Relaxed structures from a DFT study of P on S's site in free-standing monolayer 2H-MoS2

They can include metastable forms and reference structures, such as a clean host or a free molecule. Learned potentials proposed many of the starting structures, and made any amorphous part.

A slab (Mo36PS71, charge +2, net moment 3 μB), relaxed in r2SCAN+rVV10:
108
Lattice="19.0338 0 0 -9.5169 16.4837 0 0 0 19" pbc="T T F"
S 3.188 1.82 7.94
S 6.348 1.827 7.94
S 9.516 1.833 7.94
S 12.689 1.83 7.941
S 15.85 1.815 7.944
S -1.577 4.595 7.946
S 1.581 4.59 7.945
S 4.753 4.579 7.942
S 7.933 4.579 7.939
S 11.104 4.575 7.94
S 14.278 4.578 7.941
S -3.172 7.327 7.941
S -0.001 7.334 7.943
S 3.175 7.331 7.941
S 6.343 7.323 7.94
S 9.515 7.327 7.938
S 12.693 7.326 7.94
S -4.76 10.074 7.94
S -1.584 10.075 7.943
S 1.586 10.072 7.943
S 4.757 10.075 7.94
S 7.933 10.075 7.94
S 11.104 10.072 7.939
S -6.338 12.819 7.94
S -3.171 12.817 7.942
S -0.001 12.822 7.942
S 3.174 12.82 7.943
S 6.341 12.816 7.941
S 9.515 12.825 7.942
S -7.915 15.56 7.94
S -4.756 15.567 7.945
S -1.582 15.568 7.941
S 1.585 15.564 7.942
S 4.752 15.566 7.944
S 7.919 15.565 7.944
S -0.002 1.834 7.958
Mo 9.52 0.002 9.497
Mo 12.682 -0.001 9.498
Mo 4.767 2.747 9.496
Mo 7.929 2.748 9.495
Mo 11.103 2.743 9.496
Mo 14.272 2.747 9.497
Mo 1.613 2.752 9.504
Mo 17.423 2.759 9.508
Mo -3.173 5.497 9.498
Mo 0.002 5.513 9.506
Mo 3.17 5.503 9.497
Mo 6.348 5.49 9.494
Mo 9.52 5.497 9.493
Mo 12.686 5.496 9.495
Mo -4.755 8.245 9.496
Mo -1.589 8.247 9.499
Mo 1.588 8.241 9.499
Mo 4.762 8.246 9.496
Mo 7.928 8.243 9.493
Mo 11.103 8.237 9.493
Mo -6.347 10.99 9.496
Mo -3.172 10.984 9.497
Mo 0.003 10.992 9.497
Mo 3.17 10.99 9.497
Mo 6.343 10.984 9.496
Mo 9.522 10.989 9.494
Mo -7.925 13.729 9.496
Mo -4.751 13.734 9.498
Mo -1.588 13.738 9.497
Mo 1.586 13.732 9.497
Mo 4.76 13.735 9.499
Mo 7.922 13.734 9.497
Mo -6.34 16.481 9.504
Mo -3.166 16.478 9.498
Mo 6.332 16.474 9.506
Mo 9.524 16.458 9.503
P -0.004 1.835 10.99
S 7.934 4.58 11.049
S 11.102 4.577 11.049
S 6.346 7.323 11.048
S 9.515 7.327 11.048
S 12.69 7.327 11.049
S 7.934 10.073 11.048
S 11.103 10.069 11.049
S 3.195 1.825 11.062
S 6.35 1.828 11.053
S 9.516 1.834 11.05
S 12.686 1.831 11.053
S 15.841 1.82 11.062
S -1.586 4.601 11.061
S 1.59 4.593 11.059
S 4.759 4.581 11.051
S 14.272 4.581 11.052
S -3.174 7.329 11.054
S -0.001 7.341 11.06
S 3.177 7.332 11.055
S -4.761 10.074 11.051
S -1.584 10.077 11.053
S 1.586 10.073 11.053
S 4.758 10.074 11.052
S -6.338 12.817 11.053
S -3.17 12.817 11.053
S -0.002 12.822 11.053
S 3.173 12.82 11.053
S 6.341 12.813 11.054
S 9.515 12.82 11.05
S -7.915 15.553 11.061
S -4.752 15.565 11.056
S -1.581 15.567 11.053
S 1.584 15.564 11.053
S 4.746 15.563 11.058
S 7.921 15.557 11.058

A slab (Mo36PS71, charge +1), relaxed in r2SCAN+rVV10:
108
Lattice="19.0338 0 0 -9.5169 16.4837 0 0 0 19" pbc="T T F"
S 6.353 1.827 7.947
S 9.518 1.829 7.941
S 12.682 1.827 7.949
S 4.758 4.578 7.947
S 7.932 4.579 7.94
S 11.103 4.579 7.941
S 14.276 4.578 7.949
S -3.172 7.334 7.948
S 3.173 7.335 7.948
S 6.346 7.326 7.94
S 9.517 7.326 7.939
S 12.689 7.326 7.941
S -4.756 10.074 7.941
S -1.585 10.078 7.942
S 1.586 10.078 7.942
S 4.757 10.074 7.941
S 7.931 10.072 7.941
S 11.103 10.072 7.94
S -6.337 12.816 7.947
S -3.166 12.818 7.941
S 0.001 12.82 7.941
S 3.168 12.818 7.943
S 6.337 12.816 7.949
S 9.517 12.821 7.948
S -4.748 15.562 7.95
S -1.581 15.564 7.941
S 1.583 15.564 7.942
S 0 1.831 7.962
S 3.183 1.818 7.959
S 15.852 1.817 7.961
S -1.579 4.595 7.96
S 1.579 4.594 7.96
S 0 7.337 7.952
S -7.913 15.565 7.959
S 4.749 15.562 7.952
S 7.914 15.566 7.96
Mo 4.77 2.742 9.499
Mo 7.937 2.748 9.496
Mo 11.097 2.747 9.497
Mo 14.265 2.742 9.501
Mo 1.596 2.752 9.514
Mo 17.438 2.753 9.515
Mo -3.173 5.506 9.5
Mo 0.001 5.517 9.514
Mo 3.174 5.506 9.5
Mo 6.345 5.494 9.496
Mo 9.517 5.495 9.495
Mo 12.689 5.495 9.497
Mo -4.761 8.246 9.497
Mo 4.762 8.246 9.497
Mo 7.931 8.241 9.495
Mo 11.103 8.241 9.495
Mo -1.588 8.253 9.501
Mo 1.588 8.252 9.501
Mo -6.342 10.984 9.496
Mo -3.17 10.99 9.497
Mo 0 10.992 9.499
Mo 3.171 10.99 9.498
Mo 6.342 10.983 9.497
Mo 9.517 10.988 9.496
Mo -7.921 13.729 9.499
Mo -4.749 13.729 9.5
Mo -1.583 13.734 9.498
Mo 1.583 13.734 9.499
Mo 4.75 13.729 9.502
Mo 7.921 13.729 9.5
Mo -6.324 16.472 9.512
Mo -3.162 16.479 9.5
Mo 0 16.481 9.498
Mo 3.162 16.479 9.502
Mo 6.325 16.472 9.514
Mo 9.518 16.471 9.514
P 0.001 1.831 11.019
S 9.517 7.326 11.049
S 3.196 1.824 11.055
S 6.358 1.829 11.051
S 9.517 1.831 11.054
S 12.676 1.829 11.053
S 15.839 1.824 11.057
S -1.591 4.602 11.057
S 1.592 4.602 11.056
S 4.763 4.58 11.05
S 7.933 4.58 11.05
S 11.101 4.58 11.051
S 14.271 4.581 11.052
S -3.177 7.338 11.053
S 3.177 7.338 11.053
S 6.348 7.326 11.051
S 12.687 7.327 11.051
S 0 7.351 11.06
S -4.758 10.073 11.054
S -1.586 10.082 11.056
S 1.587 10.081 11.056
S 4.758 10.073 11.054
S 7.932 10.07 11.051
S 11.103 10.071 11.05
S -6.335 12.81 11.051
S -3.165 12.816 11.055
S 0 12.82 11.054
S 3.165 12.816 11.056
S 6.337 12.81 11.053
S 9.518 12.815 11.051
S -7.912 15.55 11.055
S -4.736 15.555 11.059
S -1.579 15.564 11.055
S 1.579 15.564 11.056
S 4.736 15.555 11.061
S 7.914 15.551 11.057

A slab (Mo36PS71, charge +1, net moment 2 μB), relaxed in r2SCAN+rVV10:
108
Lattice="19.0338 0 0 -9.5169 16.4837 0 0 0 19" pbc="T T F"
S 3.182 1.822 7.946
S 6.353 1.827 7.942
S 9.516 1.828 7.94
S 12.684 1.83 7.943
S 15.855 1.817 7.95
S -1.582 4.598 7.945
S 1.584 4.594 7.942
S 4.757 4.576 7.941
S 7.931 4.58 7.938
S 11.106 4.577 7.94
S 14.275 4.575 7.943
S -3.17 7.331 7.942
S -0.001 7.332 7.945
S 3.172 7.335 7.941
S 6.348 7.325 7.937
S 9.515 7.324 7.937
S 12.689 7.329 7.939
S -4.759 10.071 7.94
S -1.587 10.079 7.941
S 1.588 10.076 7.94
S 4.756 10.072 7.938
S 7.93 10.076 7.938
S 11.106 10.073 7.939
S -6.34 12.819 7.944
S -3.167 12.818 7.941
S -0.002 12.819 7.941
S 3.168 12.822 7.941
S 6.341 12.817 7.942
S 9.515 12.821 7.942
S -7.911 15.564 7.948
S -4.752 15.561 7.945
S -1.584 15.568 7.942
S 1.586 15.565 7.942
S 4.748 15.561 7.945
S 7.912 15.567 7.949
S -0.002 1.828 7.952
Mo 12.684 0 9.501
Mo 4.768 2.741 9.497
Mo 7.935 2.75 9.497
Mo 11.097 2.745 9.498
Mo 14.27 2.741 9.499
Mo -1.596 2.761 9.506
Mo 1.598 2.759 9.502
Mo -3.175 5.501 9.498
Mo 0.003 5.506 9.506
Mo 3.173 5.505 9.495
Mo 6.343 5.494 9.495
Mo 9.52 5.492 9.495
Mo 12.69 5.499 9.497
Mo -4.757 8.241 9.497
Mo 1.585 8.248 9.499
Mo 4.763 8.242 9.495
Mo 7.932 8.245 9.494
Mo 11.099 8.24 9.495
Mo -1.586 8.252 9.499
Mo -6.343 10.989 9.498
Mo -3.175 10.987 9.498
Mo 0.003 10.988 9.498
Mo 3.172 10.993 9.497
Mo 6.34 10.984 9.496
Mo 9.521 10.986 9.496
Mo -7.927 13.73 9.499
Mo -4.75 13.73 9.501
Mo -1.584 13.738 9.5
Mo 1.581 13.733 9.499
Mo 4.756 13.73 9.5
Mo 7.925 13.734 9.498
Mo -6.33 16.477 9.508
Mo -3.169 16.48 9.501
Mo 0.003 16.481 9.499
Mo 6.323 16.47 9.508
Mo 9.52 16.464 9.507
P -0.003 1.826 11.011
S 3.188 1.829 11.057
S 6.355 1.83 11.056
S 9.516 1.83 11.056
S 12.681 1.832 11.057
S 15.847 1.824 11.058
S -1.589 4.601 11.06
S 1.593 4.596 11.058
S 4.759 4.578 11.051
S 7.931 4.582 11.052
S 11.105 4.579 11.053
S 14.272 4.578 11.054
S -3.172 7.333 11.055
S 0 7.338 11.059
S 3.175 7.336 11.053
S 6.349 7.325 11.052
S 9.515 7.324 11.051
S 12.686 7.329 11.053
S -4.76 10.07 11.056
S -1.586 10.08 11.057
S 1.589 10.077 11.056
S 4.757 10.071 11.054
S 7.931 10.074 11.052
S 11.105 10.071 11.053
S -6.34 12.816 11.056
S -3.166 12.817 11.058
S -0.002 12.818 11.057
S 3.168 12.819 11.057
S 6.342 12.813 11.055
S 9.515 12.815 11.054
S -7.912 15.555 11.06
S -4.746 15.558 11.062
S -1.583 15.568 11.058
S 1.584 15.564 11.057
S 4.741 15.556 11.063
S 7.915 15.556 11.059

A slab (Mo36PS71, net moment 1 μB), relaxed in r2SCAN+rVV10:
108
Lattice="19.0338 0 0 -9.5169 16.4837 0 0 0 19" pbc="T T F"
S 3.184 1.818 7.947
S 6.351 1.827 7.943
S 9.518 1.83 7.941
S 12.685 1.828 7.945
S 15.851 1.818 7.95
S -1.58 4.595 7.949
S 1.58 4.595 7.949
S 4.756 4.577 7.943
S 7.931 4.578 7.94
S 11.104 4.578 7.94
S 14.278 4.577 7.945
S -3.171 7.332 7.945
S 0 7.335 7.947
S 3.172 7.332 7.944
S 6.344 7.326 7.94
S 9.517 7.326 7.939
S 12.69 7.326 7.941
S -4.757 10.073 7.942
S -1.585 10.076 7.943
S 1.586 10.077 7.943
S 4.757 10.074 7.942
S 7.931 10.074 7.94
S 11.103 10.074 7.94
S -6.338 12.817 7.944
S -3.168 12.818 7.943
S 0.001 12.82 7.943
S 3.169 12.819 7.943
S 6.339 12.818 7.944
S 9.517 12.823 7.944
S -7.913 15.564 7.948
S -4.75 15.563 7.946
S -1.582 15.565 7.943
S 1.584 15.565 7.943
S 4.751 15.563 7.948
S 7.913 15.565 7.949
S 0 1.831 7.954
Mo 9.517 -0.002 9.499
Mo 4.767 2.742 9.497
Mo 7.934 2.747 9.497
Mo 11.101 2.747 9.497
Mo 14.268 2.743 9.499
Mo 1.601 2.755 9.505
Mo 17.433 2.755 9.507
Mo -3.172 5.503 9.499
Mo 0 5.511 9.509
Mo 3.173 5.503 9.498
Mo 6.345 5.494 9.496
Mo 9.517 5.495 9.495
Mo 12.689 5.495 9.497
Mo -4.76 8.244 9.498
Mo -1.587 8.249 9.502
Mo 1.587 8.249 9.501
Mo 4.76 8.244 9.497
Mo 7.931 8.241 9.495
Mo 11.103 8.242 9.495
Mo -6.343 10.986 9.497
Mo -3.171 10.989 9.499
Mo 0.001 10.991 9.5
Mo 3.172 10.989 9.5
Mo 6.343 10.986 9.497
Mo 9.517 10.989 9.496
Mo -7.922 13.731 9.497
Mo -4.751 13.732 9.5
Mo -1.584 13.735 9.5
Mo 1.585 13.735 9.5
Mo 4.753 13.731 9.501
Mo 7.923 13.731 9.498
Mo -6.329 16.475 9.507
Mo -3.165 16.48 9.5
Mo 3.166 16.48 9.501
Mo 6.33 16.475 9.509
Mo 9.517 16.466 9.505
P 0.001 1.83 11.006
S 3.191 1.825 11.057
S 6.353 1.83 11.054
S 9.517 1.832 11.054
S 12.682 1.83 11.055
S 15.845 1.825 11.059
S -1.589 4.597 11.059
S 1.59 4.597 11.058
S 4.76 4.579 11.051
S 7.932 4.58 11.051
S 11.102 4.58 11.052
S 14.274 4.58 11.053
S -3.175 7.333 11.056
S 0 7.343 11.061
S 3.176 7.333 11.055
S 6.347 7.325 11.051
S 9.517 7.326 11.05
S 12.687 7.326 11.052
S -4.758 10.073 11.054
S -1.586 10.078 11.057
S 1.587 10.078 11.058
S 4.759 10.073 11.055
S 7.932 10.072 11.052
S 11.102 10.072 11.052
S -6.339 12.815 11.054
S -3.168 12.818 11.057
S 0 12.82 11.057
S 3.169 12.818 11.057
S 6.34 12.814 11.055
S 9.518 12.819 11.052
S -7.916 15.556 11.057
S -4.744 15.559 11.059
S -1.582 15.565 11.057
S 1.582 15.565 11.057
S 4.744 15.559 11.061
S 7.917 15.556 11.058

A slab (Mo36PS71, charge +1), relaxed in HSE06:
108
Lattice="18.902 0 0 -9.451 16.3696 0 0 0 19" pbc="T T F"
S 9.451 1.818 7.944
S 7.877 4.548 7.945
S 11.026 4.548 7.944
S 6.302 7.275 7.945
S 9.451 7.275 7.942
S 12.6 7.275 7.944
S -4.725 10.004 7.944
S -1.575 10.008 7.945
S 1.576 10.008 7.945
S 4.726 10.004 7.944
S 7.877 10.002 7.945
S 11.025 10.002 7.945
S -3.146 12.729 7.945
S 0.001 12.732 7.943
S 3.147 12.729 7.945
S -1.571 15.457 7.945
S 1.571 15.457 7.945
S 0 1.819 7.988
S 3.166 1.804 7.973
S 6.311 1.815 7.953
S 12.592 1.815 7.953
S 15.737 1.804 7.974
S 4.724 4.546 7.956
S 14.178 4.546 7.956
S -1.57 4.567 7.973
S 1.571 4.567 7.974
S -3.152 7.285 7.953
S 0 7.287 7.959
S 3.152 7.285 7.953
S -6.292 12.725 7.953
S 6.293 12.725 7.953
S 9.451 12.733 7.956
S -7.855 15.454 7.973
S -4.715 15.454 7.958
S 4.716 15.454 7.959
S 7.856 15.454 7.974
Mo 9.451 -0.001 9.494
Mo 1.605 2.744 9.531
Mo 4.744 2.722 9.503
Mo 7.883 2.73 9.494
Mo 11.019 2.73 9.494
Mo 14.159 2.723 9.504
Mo 17.298 2.745 9.531
Mo -3.154 5.475 9.504
Mo 0 5.484 9.52
Mo 3.155 5.475 9.504
Mo 6.303 5.458 9.496
Mo 9.451 5.458 9.492
Mo 12.599 5.458 9.495
Mo -4.73 8.19 9.494
Mo -1.578 8.198 9.5
Mo 1.578 8.198 9.5
Mo 4.731 8.19 9.495
Mo 7.877 8.184 9.492
Mo 11.025 8.184 9.492
Mo -6.298 10.906 9.494
Mo -3.149 10.913 9.494
Mo 0 10.917 9.494
Mo 3.15 10.913 9.494
Mo 6.299 10.906 9.495
Mo 9.451 10.91 9.496
Mo -7.861 13.628 9.503
Mo -4.715 13.632 9.5
Mo -1.571 13.639 9.494
Mo 1.572 13.639 9.494
Mo 4.716 13.632 9.5
Mo 7.862 13.628 9.504
Mo 9.452 16.336 9.531
Mo -6.276 16.355 9.519
Mo -3.137 16.365 9.5
Mo 3.138 16.365 9.5
Mo 6.277 16.355 9.52
P 0 1.819 10.933
S 6.323 1.815 11.047
S 9.451 1.818 11.044
S 12.58 1.815 11.047
S 7.88 4.55 11.042
S 11.022 4.55 11.042
S 4.736 4.552 11.047
S 14.167 4.553 11.047
S -3.158 7.296 11.047
S 3.158 7.296 11.047
S 6.306 7.277 11.042
S 9.451 7.275 11.04
S 12.597 7.277 11.042
S -4.725 10.004 11.044
S -1.575 10.014 11.046
S 1.576 10.014 11.046
S 4.726 10.003 11.044
S 7.877 9.998 11.042
S 11.026 9.998 11.042
S -6.286 12.714 11.047
S -3.141 12.726 11.046
S 0 12.732 11.043
S 3.141 12.726 11.046
S 6.287 12.714 11.047
S 9.452 12.72 11.047
S -1.565 15.455 11.046
S 1.566 15.455 11.046
S 3.198 1.806 11.058
S 15.705 1.806 11.058
S -1.588 4.594 11.058
S 1.588 4.593 11.058
S 0 7.311 11.055
S -7.841 15.425 11.057
S -4.695 15.442 11.055
S 4.695 15.442 11.055
S 7.842 15.426 11.058

A slab (Mo36PS71, net moment 1 μB), relaxed in HSE06:
108
Lattice="18.902 0 0 -9.451 16.3696 0 0 0 19" pbc="T T F"
S 7.876 4.547 7.949
S 11.026 4.547 7.949
S 6.301 7.275 7.949
S 9.451 7.275 7.948
S 12.602 7.276 7.949
S 4.725 10.004 7.95
S 7.876 10.004 7.949
S 11.027 10.004 7.949
S 0 1.819 7.967
S 3.165 1.806 7.953
S 6.306 1.816 7.952
S 9.451 1.817 7.95
S 12.596 1.816 7.951
S 15.737 1.806 7.952
S 4.724 4.546 7.953
S 14.178 4.546 7.952
S -1.571 4.566 7.952
S 1.571 4.566 7.953
S -3.15 7.282 7.951
S 0 7.283 7.954
S 3.151 7.282 7.951
S -4.724 10.004 7.95
S -1.575 10.006 7.951
S 1.575 10.007 7.95
S -6.295 12.728 7.952
S -3.147 12.731 7.951
S 0 12.732 7.951
S 3.148 12.731 7.95
S 6.295 12.728 7.951
S 9.451 12.733 7.952
S -7.857 15.454 7.953
S -4.719 15.456 7.955
S -1.573 15.458 7.951
S 1.573 15.458 7.951
S 4.719 15.456 7.954
S 7.858 15.454 7.953
Mo 9.451 -0.001 9.499
Mo 1.6 2.742 9.503
Mo 4.734 2.724 9.499
Mo 7.879 2.728 9.498
Mo 11.024 2.728 9.498
Mo 14.168 2.724 9.498
Mo 17.302 2.743 9.502
Mo -3.151 5.466 9.498
Mo 0 5.471 9.506
Mo 3.151 5.466 9.499
Mo 6.302 5.457 9.497
Mo 9.451 5.457 9.496
Mo 12.601 5.457 9.497
Mo -4.727 8.187 9.498
Mo -1.576 8.191 9.5
Mo 1.576 8.191 9.5
Mo 4.727 8.187 9.498
Mo 7.876 8.185 9.496
Mo 11.026 8.185 9.496
Mo -6.299 10.911 9.498
Mo -3.149 10.913 9.499
Mo 0 10.915 9.499
Mo 3.15 10.913 9.499
Mo 6.299 10.911 9.498
Mo 9.451 10.912 9.497
Mo -7.868 13.636 9.499
Mo -4.72 13.637 9.501
Mo -1.573 13.64 9.5
Mo 1.574 13.64 9.499
Mo 4.72 13.637 9.5
Mo 7.868 13.636 9.498
Mo 9.451 16.341 9.502
Mo -6.288 16.363 9.507
Mo -3.144 16.367 9.501
Mo 3.144 16.367 9.5
Mo 6.289 16.362 9.506
P 0 1.819 10.97
S 6.308 1.817 11.048
S 9.451 1.819 11.047
S 12.594 1.817 11.047
S 4.728 4.548 11.044
S 7.877 4.548 11.045
S 11.025 4.548 11.044
S 14.174 4.548 11.044
S -3.153 7.283 11.047
S 3.153 7.283 11.047
S 6.302 7.276 11.045
S 9.451 7.275 11.044
S 12.6 7.276 11.045
S -4.725 10.003 11.047
S -1.575 10.008 11.049
S 1.576 10.008 11.048
S 4.726 10.004 11.046
S 7.876 10.002 11.045
S 11.026 10.002 11.045
S -6.295 12.726 11.048
S -3.147 12.729 11.049
S 0 12.732 11.048
S 3.147 12.73 11.048
S 6.296 12.726 11.047
S 9.451 12.729 11.045
S -1.571 15.458 11.049
S 1.572 15.458 11.048
S 3.17 1.812 11.052
S 15.732 1.812 11.051
S -1.579 4.567 11.051
S 1.579 4.567 11.051
S 0 7.289 11.051
S -7.86 15.446 11.051
S 7.861 15.446 11.051
S -4.713 15.453 11.051
S 4.714 15.453 11.051

A slab (Mo36PS71, charge -1), relaxed in r2SCAN+rVV10:
108
Lattice="19.0338 0 0 -9.5169 16.4837 0 0 0 19" pbc="T T F"
S 0 1.831 7.909
S 3.18 1.82 7.919
S 6.349 1.827 7.932
S 9.518 1.828 7.937
S 12.686 1.826 7.933
S 15.854 1.819 7.92
S -1.579 4.592 7.92
S 1.58 4.591 7.92
S 4.757 4.578 7.929
S 7.931 4.576 7.936
S 11.104 4.576 7.936
S 14.277 4.578 7.93
S -3.169 7.331 7.932
S 0.001 7.335 7.932
S 3.171 7.331 7.933
S 6.343 7.327 7.936
S 9.517 7.326 7.937
S 12.691 7.327 7.936
S -4.755 10.074 7.937
S -1.584 10.077 7.938
S 1.586 10.077 7.938
S 4.756 10.075 7.938
S 7.929 10.074 7.936
S 11.105 10.074 7.936
S -6.338 12.819 7.932
S -3.167 12.819 7.937
S 0.001 12.82 7.94
S 3.169 12.82 7.939
S 6.339 12.82 7.933
S 9.517 12.822 7.929
S -7.917 15.567 7.919
S -4.75 15.563 7.93
S -1.582 15.564 7.938
S 1.584 15.565 7.939
S 4.751 15.563 7.933
S 7.916 15.567 7.92
Mo 0.001 0.007 9.464
Mo -1.579 2.743 9.465
Mo 1.58 2.743 9.465
Mo 4.758 2.743 9.479
Mo 7.931 2.744 9.491
Mo 11.104 2.744 9.491
Mo 14.277 2.744 9.48
Mo -3.169 5.495 9.48
Mo 0 5.502 9.482
Mo 3.169 5.495 9.48
Mo 6.342 5.493 9.488
Mo 9.517 5.493 9.491
Mo 12.692 5.493 9.488
Mo -4.755 8.242 9.491
Mo -1.584 8.245 9.49
Mo 1.585 8.245 9.491
Mo 4.756 8.242 9.491
Mo 7.93 8.242 9.491
Mo 11.104 8.242 9.491
Mo -6.342 10.991 9.49
Mo -3.17 10.99 9.494
Mo 0.001 10.99 9.496
Mo 3.171 10.99 9.495
Mo 6.343 10.991 9.491
Mo 9.517 10.992 9.487
Mo -7.927 13.739 9.479
Mo -4.754 13.736 9.489
Mo -1.584 13.735 9.495
Mo 1.585 13.735 9.496
Mo 4.755 13.735 9.491
Mo 7.929 13.739 9.48
Mo -6.338 16.48 9.48
Mo -3.169 16.48 9.489
Mo 0 16.481 9.494
Mo 3.17 16.48 9.491
Mo 6.339 16.48 9.483
S 3.157 1.831 11.031
S 6.338 1.83 11.042
S 9.517 1.831 11.047
S 12.696 1.831 11.044
S 15.878 1.832 11.033
S -1.578 4.565 11.032
S 1.578 4.564 11.033
S 4.75 4.573 11.036
S 7.928 4.577 11.044
S 11.106 4.577 11.045
S 14.284 4.574 11.036
S -3.168 7.32 11.043
S 0 7.325 11.044
S 3.169 7.32 11.043
S 6.343 7.323 11.045
S 9.517 7.326 11.046
S 12.692 7.324 11.044
S -4.758 10.073 11.047
S -1.586 10.073 11.05
S 4.759 10.073 11.048
S 7.932 10.077 11.045
S 11.103 10.077 11.044
S -6.347 12.827 11.042
S -3.172 12.821 11.049
S 6.348 12.826 11.043
S 9.518 12.831 11.036
S -7.938 15.582 11.03
S -4.759 15.569 11.043
S -1.587 15.568 11.049
S 4.76 15.568 11.045
S 7.94 15.582 11.033
P 0.001 1.831 11.091
S 1.586 10.073 11.05
S 0 12.82 11.052
S 3.173 12.821 11.05
S 1.587 15.568 11.05

A slab (Mo36PS71, charge -1), relaxed in HSE06:
108
Lattice="18.902 0 0 -9.451 16.3696 0 0 0 19" pbc="T T F"
S 0 1.819 7.916
S 3.16 1.807 7.927
S 6.304 1.815 7.941
S 9.451 1.816 7.945
S 12.599 1.815 7.94
S 15.743 1.807 7.927
S 4.724 4.546 7.938
S 7.876 4.545 7.944
S 11.027 4.545 7.944
S 14.178 4.546 7.938
S -1.569 4.561 7.927
S 1.57 4.561 7.927
S -3.148 7.28 7.94
S 0 7.283 7.939
S 3.149 7.28 7.941
S 6.299 7.276 7.944
S 9.451 7.275 7.945
S 12.603 7.276 7.944
S -4.723 10.005 7.945
S -1.574 10.007 7.945
S 1.574 10.007 7.945
S 4.723 10.005 7.945
S 7.875 10.005 7.944
S 11.028 10.005 7.944
S -6.295 12.731 7.941
S -3.147 12.731 7.945
S 0 12.732 7.946
S 3.147 12.731 7.944
S 6.296 12.731 7.94
S 9.451 12.734 7.938
S -7.861 15.458 7.927
S -4.718 15.456 7.939
S -1.573 15.457 7.945
S 1.573 15.457 7.945
S 4.719 15.456 7.939
S 7.861 15.458 7.927
Mo 0 0.005 9.462
Mo -1.57 2.726 9.462
Mo 1.571 2.725 9.463
Mo 4.725 2.725 9.481
Mo 7.876 2.726 9.491
Mo 11.027 2.726 9.49
Mo 14.178 2.725 9.48
Mo -3.147 5.457 9.48
Mo 0 5.463 9.482
Mo 3.147 5.457 9.481
Mo 6.298 5.455 9.488
Mo 9.451 5.455 9.491
Mo 12.604 5.455 9.488
Mo -4.723 8.185 9.49
Mo -1.574 8.188 9.49
Mo 1.574 8.188 9.49
Mo 4.723 8.185 9.491
Mo 7.875 8.185 9.491
Mo 11.027 8.185 9.491
Mo -6.299 10.914 9.491
Mo -3.148 10.914 9.493
Mo 0 10.914 9.494
Mo 3.149 10.914 9.493
Mo 6.299 10.915 9.49
Mo 9.451 10.916 9.488
Mo -7.873 13.644 9.48
Mo -4.722 13.641 9.49
Mo -1.574 13.64 9.494
Mo 1.574 13.64 9.494
Mo 4.722 13.64 9.489
Mo 7.874 13.644 9.481
Mo -6.295 16.367 9.482
Mo -3.148 16.367 9.49
Mo 0 16.368 9.493
Mo 3.148 16.367 9.49
Mo 6.295 16.366 9.481
S 3.133 1.819 11.024
S 6.294 1.818 11.035
S 9.451 1.818 11.039
S 12.608 1.818 11.035
S 15.77 1.82 11.024
S -1.567 4.531 11.024
S 1.567 4.531 11.024
S 4.717 4.542 11.029
S 7.873 4.546 11.037
S 11.029 4.546 11.037
S 14.185 4.542 11.029
S -3.146 7.27 11.035
S 0 7.274 11.035
S 3.147 7.27 11.035
S 6.298 7.273 11.037
S 9.451 7.275 11.038
S 12.604 7.274 11.037
S -4.725 10.004 11.039
S -1.575 10.003 11.04
S 1.575 10.003 11.04
S 4.725 10.004 11.039
S 7.876 10.007 11.037
S 11.026 10.007 11.037
S -6.303 12.738 11.035
S -3.15 12.732 11.04
S 0 12.732 11.042
S 3.151 12.732 11.04
S 6.303 12.738 11.035
S 9.451 12.742 11.029
S -7.885 15.475 11.024
S -4.727 15.461 11.035
S -1.576 15.46 11.04
S 1.576 15.46 11.04
S 4.727 15.461 11.035
S 7.885 15.475 11.024
P 0 1.818 11.084
